Relaxed structures from a DFT study of the reaction AlMe2* → AlMe* + Me* (further dissociation; following AlMe3 → AlMe2* + Me*; the grafted Al is bonded to three Mo of the surface) on bare Mo(110)

They can include metastable forms and reference structures, such as a clean host or a free molecule. Learned potentials proposed many of the starting structures, and made any amorphous part.

A slab (AlC3H9Mo64), relaxed in r2SCAN+rVV10 with the first 32 atoms held:
77
Lattice="10.8912 0 0 -3.6304 10.2683 0 0 0 25" pbc="T T F"
Mo 0.908 1.284 6
Mo 3.63 1.284 6
Mo 6.353 1.284 6
Mo 9.076 1.284 6
Mo 0 3.851 6
Mo 2.723 3.851 6
Mo 5.446 3.851 6
Mo 8.168 3.851 6
Mo -0.908 6.418 6
Mo 1.815 6.418 6
Mo 4.538 6.418 6
Mo 7.261 6.418 6
Mo -1.815 8.985 6
Mo 0.908 8.985 6
Mo 3.63 8.985 6
Mo 6.353 8.985 6
Mo 0 0 8.223
Mo 2.723 0 8.223
Mo 5.446 0 8.223
Mo 8.168 0 8.223
Mo -0.908 2.567 8.223
Mo 1.815 2.567 8.223
Mo 4.538 2.567 8.223
Mo 7.261 2.567 8.223
Mo -1.815 5.134 8.223
Mo 0.908 5.134 8.223
Mo 3.63 5.134 8.223
Mo 6.353 5.134 8.223
Mo -2.723 7.701 8.223
Mo 0 7.701 8.223
Mo 2.723 7.701 8.223
Mo 5.446 7.701 8.223
Mo 3.63 1.284 10.442
Mo 9.076 1.284 10.42
Mo 5.451 3.858 10.426
Mo 1.815 6.418 10.42
Mo 7.261 6.418 10.441
Mo -1.821 8.977 10.426
Mo 0.89 1.295 10.461
Mo 6.37 1.273 10.461
Mo 0.009 3.845 10.467
Mo 8.171 3.845 10.463
Mo 2.707 3.863 10.461
Mo -0.902 6.417 10.463
Mo 4.532 6.418 10.463
Mo 0.924 8.972 10.461
Mo 3.622 8.991 10.467
Mo 6.351 8.99 10.463
Mo 10.871 0.002 12.595
Mo -0.9 2.576 12.623
Mo 4.563 2.603 12.567
Mo 7.281 2.566 12.595
Mo 0.901 5.125 12.622
Mo 6.343 5.12 12.588
Mo 3.623 5.152 12.595
Mo 9.009 5.182 12.579
Mo -2.713 7.716 12.588
Mo 0.008 7.683 12.595
Mo 2.729 7.711 12.622
Mo 5.512 7.655 12.579
Mo -0.933 10.233 12.567
Mo 4.531 10.259 12.622
Mo 5.382 0.046 12.701
Mo 1.877 2.523 12.701
C 0.51 3.49 14.314
C 3.12 9.346 14.311
Al 3.631 1.283 14.651
H -0.435 3.078 14.746
H 0.585 4.519 14.745
H 3.042 8.319 14.747
H 4.062 9.76 14.748
H 1.322 2.916 14.827
H 2.303 9.924 14.816
C 3.651 1.271 16.612
H 3.639 0.248 16.996
H 2.783 1.79 17.026
H 4.547 1.767 16.995

A slab (AlC3H9Mo64), relaxed in r2SCAN+rVV10 with the first 32 atoms held:
77
Lattice="10.8912 0 0 -3.6304 10.2683 0 0 0 25" pbc="T T F"
Mo 0.908 1.284 6
Mo 3.63 1.284 6
Mo 6.353 1.284 6
Mo 9.076 1.284 6
Mo 0 3.851 6
Mo 2.723 3.851 6
Mo 5.446 3.851 6
Mo 8.168 3.851 6
Mo -0.908 6.418 6
Mo 1.815 6.418 6
Mo 4.538 6.418 6
Mo 7.261 6.418 6
Mo -1.815 8.985 6
Mo 0.908 8.985 6
Mo 3.63 8.985 6
Mo 6.353 8.985 6
Mo 0 0 8.223
Mo 2.723 0 8.223
Mo 5.446 0 8.223
Mo 8.168 0 8.223
Mo -0.908 2.567 8.223
Mo 1.815 2.567 8.223
Mo 4.538 2.567 8.223
Mo 7.261 2.567 8.223
Mo -1.815 5.134 8.223
Mo 0.908 5.134 8.223
Mo 3.63 5.134 8.223
Mo 6.353 5.134 8.223
Mo -2.723 7.701 8.223
Mo 0 7.701 8.223
Mo 2.723 7.701 8.223
Mo 5.446 7.701 8.223
Mo 3.636 1.284 10.445
Mo 6.36 1.291 10.45
Mo 9.059 1.275 10.44
Mo 5.457 3.86 10.429
Mo 1.809 6.439 10.446
Mo 4.541 6.418 10.444
Mo 7.259 6.415 10.446
Mo -1.822 8.965 10.433
Mo 0.883 1.297 10.456
Mo 0.008 3.847 10.465
Mo 8.172 3.844 10.465
Mo 2.712 3.862 10.457
Mo -0.916 6.413 10.453
Mo 0.914 8.978 10.464
Mo 3.616 8.996 10.473
Mo 6.351 8.982 10.451
Mo -0.001 0.013 12.594
Mo 8.177 0.013 12.575
Mo 7.278 2.549 12.607
Mo -0.903 2.595 12.627
Mo 4.56 2.587 12.572
Mo 0.89 5.105 12.608
Mo 3.62 5.13 12.585
Mo 6.338 5.126 12.574
Mo 9.012 5.204 12.581
Mo -2.699 7.724 12.586
Mo 2.744 7.66 12.604
Mo 5.444 7.705 12.579
Mo -0.976 10.267 12.557
Mo 5.381 0.012 12.717
Mo 1.861 2.538 12.706
Mo 0.013 7.724 12.654
C 0.495 3.502 14.325
C 1.588 8.43 14.37
Al 3.589 1.337 14.65
H -0.459 3.103 14.749
H 0.572 4.539 14.737
H 0.626 8.078 14.808
H 1.702 9.474 14.77
H 1.298 2.932 14.853
H 2.381 7.841 14.879
C 3.577 1.19 16.605
H 3.707 0.152 16.922
H 2.632 1.544 17.026
H 4.383 1.78 17.048

A slab (AlC3H9Mo64), relaxed in r2SCAN+rVV10 with the first 32 atoms held:
77
Lattice="10.8912 0 0 -3.6304 10.2683 0 0 0 25" pbc="T T F"
Mo 0.908 1.284 6
Mo 3.63 1.284 6
Mo 6.353 1.284 6
Mo 9.076 1.284 6
Mo 0 3.851 6
Mo 2.723 3.851 6
Mo 5.446 3.851 6
Mo 8.168 3.851 6
Mo -0.908 6.418 6
Mo 1.815 6.418 6
Mo 4.538 6.418 6
Mo 7.261 6.418 6
Mo -1.815 8.985 6
Mo 0.908 8.985 6
Mo 3.63 8.985 6
Mo 6.353 8.985 6
Mo 0 0 8.223
Mo 2.723 0 8.223
Mo 5.446 0 8.223
Mo 8.168 0 8.223
Mo -0.908 2.567 8.223
Mo 1.815 2.567 8.223
Mo 4.538 2.567 8.223
Mo 7.261 2.567 8.223
Mo -1.815 5.134 8.223
Mo 0.908 5.134 8.223
Mo 3.63 5.134 8.223
Mo 6.353 5.134 8.223
Mo -2.723 7.701 8.223
Mo 0 7.701 8.223
Mo 2.723 7.701 8.223
Mo 5.446 7.701 8.223
Mo 3.638 1.274 10.43
Mo 9.066 1.275 10.428
Mo 5.447 3.859 10.446
Mo 1.815 6.433 10.428
Mo 7.27 6.42 10.433
Mo -1.828 8.971 10.423
Mo 0.908 8.971 10.445
Mo 0.894 1.295 10.463
Mo 6.351 1.287 10.459
Mo 0.013 3.846 10.462
Mo 2.727 3.849 10.475
Mo 8.176 3.853 10.463
Mo -0.899 6.414 10.463
Mo 4.541 6.419 10.463
Mo 3.621 8.989 10.455
Mo 6.349 8.986 10.458
Mo -0.94 10.23 12.549
Mo 0.006 0.008 12.593
Mo 5.444 0.033 12.644
Mo 8.173 0.015 12.596
Mo 7.362 2.519 12.579
Mo -0.878 2.592 12.633
Mo 0.911 5.106 12.628
Mo 6.339 5.111 12.612
Mo 3.608 5.175 12.618
Mo 8.984 5.178 12.584
Mo -2.722 7.703 12.574
Mo 0.017 7.684 12.599
Mo 2.713 7.708 12.579
Mo 5.436 7.723 12.576
Mo 1.87 2.524 12.677
Mo 4.565 2.612 12.681
C 0.54 3.468 14.338
C 4.891 4.378 14.323
Al 3.679 1.037 14.667
H -0.422 3.064 14.745
H 4.887 3.293 14.667
H 0.59 4.512 14.741
H 5.871 4.768 14.707
H 1.328 2.913 14.891
H 4.127 4.862 14.957
C 3.66 1.265 16.615
H 2.916 2.002 16.933
H 4.634 1.594 16.986
H 3.418 0.321 17.109

A slab (AlC3H9Mo64), relaxed in r2SCAN+rVV10 with the first 32 atoms held:
77
Lattice="10.8912 0 0 -3.6304 10.2683 0 0 0 25" pbc="T T F"
Mo 0.908 1.284 6
Mo 3.63 1.284 6
Mo 6.353 1.284 6
Mo 9.076 1.284 6
Mo 0 3.851 6
Mo 2.723 3.851 6
Mo 5.446 3.851 6
Mo 8.168 3.851 6
Mo -0.908 6.418 6
Mo 1.815 6.418 6
Mo 4.538 6.418 6
Mo 7.261 6.418 6
Mo -1.815 8.985 6
Mo 0.908 8.985 6
Mo 3.63 8.985 6
Mo 6.353 8.985 6
Mo 0 0 8.223
Mo 2.723 0 8.223
Mo 5.446 0 8.223
Mo 8.168 0 8.223
Mo -0.908 2.567 8.223
Mo 1.815 2.567 8.223
Mo 4.538 2.567 8.223
Mo 7.261 2.567 8.223
Mo -1.815 5.134 8.223
Mo 0.908 5.134 8.223
Mo 3.63 5.134 8.223
Mo 6.353 5.134 8.223
Mo -2.723 7.701 8.223
Mo 0 7.701 8.223
Mo 2.723 7.701 8.223
Mo 5.446 7.701 8.223
Mo 3.638 1.275 10.43
Mo 9.066 1.275 10.428
Mo 5.446 3.859 10.445
Mo 1.815 6.432 10.429
Mo 7.27 6.42 10.432
Mo -1.827 8.972 10.424
Mo 0.909 8.97 10.445
Mo 0.894 1.295 10.463
Mo 6.35 1.286 10.46
Mo 0.013 3.847 10.461
Mo 2.727 3.848 10.475
Mo 8.176 3.852 10.463
Mo -0.899 6.415 10.463
Mo 4.541 6.418 10.462
Mo 3.622 8.989 10.455
Mo 6.349 8.986 10.457
Mo -0.941 10.23 12.546
Mo 0.006 0.006 12.592
Mo 5.444 0.032 12.644
Mo 8.173 0.016 12.597
Mo 7.361 2.52 12.579
Mo -0.875 2.592 12.634
Mo 0.91 5.105 12.628
Mo 6.339 5.111 12.61
Mo 3.607 5.174 12.618
Mo 8.986 5.177 12.584
Mo -2.724 7.703 12.574
Mo 0.019 7.683 12.6
Mo 2.713 7.709 12.58
Mo 5.435 7.724 12.575
Mo 1.864 2.528 12.674
Mo 4.566 2.612 12.681
C 0.548 3.465 14.343
C 4.889 4.377 14.323
Al 3.674 1.036 14.664
H -0.424 3.071 14.737
H 4.887 3.293 14.666
H 0.593 4.516 14.731
H 5.866 4.77 14.709
H 1.322 2.92 14.922
H 4.123 4.86 14.957
C 3.621 1.274 16.61
H 3.626 2.331 16.89
H 2.722 0.82 17.035
H 4.487 0.803 17.082
